Relaxed structures: MgCl2 on In2Se3-oct

In the stack, the two sheets are strained by up to about 3% to share a cell.

The stack (Cl8In6Mg4Se9), relaxed in r2SCAN+rVV10:
27
Lattice="7.114 0 0 3.557 6.1609 0 0 0 27.0417" pbc="T T F"
Se 3.556 2.05 7.044
Se 7.113 4.104 7.046
Se 3.556 6.157 7.048
In 5.926 2.051 8.246
In 2.37 4.102 8.247
In 5.929 6.158 8.247
Se 5.926 2.051 10.765
Se 2.37 4.103 10.766
Se 5.929 6.159 10.766
In 4.742 0.001 12.429
In 1.189 2.049 12.428
In 4.739 4.102 12.427
Se 3.558 2.052 13.723
Se 7.111 4.102 13.702
Se 3.557 6.158 13.718
Cl 2.085 1.198 17.258
Cl 5.645 1.201 17.257
Cl 3.869 4.278 17.256
Cl 7.428 4.282 17.282
Mg 0.311 0.177 18.651
Mg 3.868 0.178 18.653
Mg 2.09 3.258 18.652
Mg 5.646 3.257 18.652
Cl 3.868 2.225 20.055
Cl 7.425 2.223 20.057
Cl 5.645 5.307 20.057
Cl 9.207 5.308 20.057
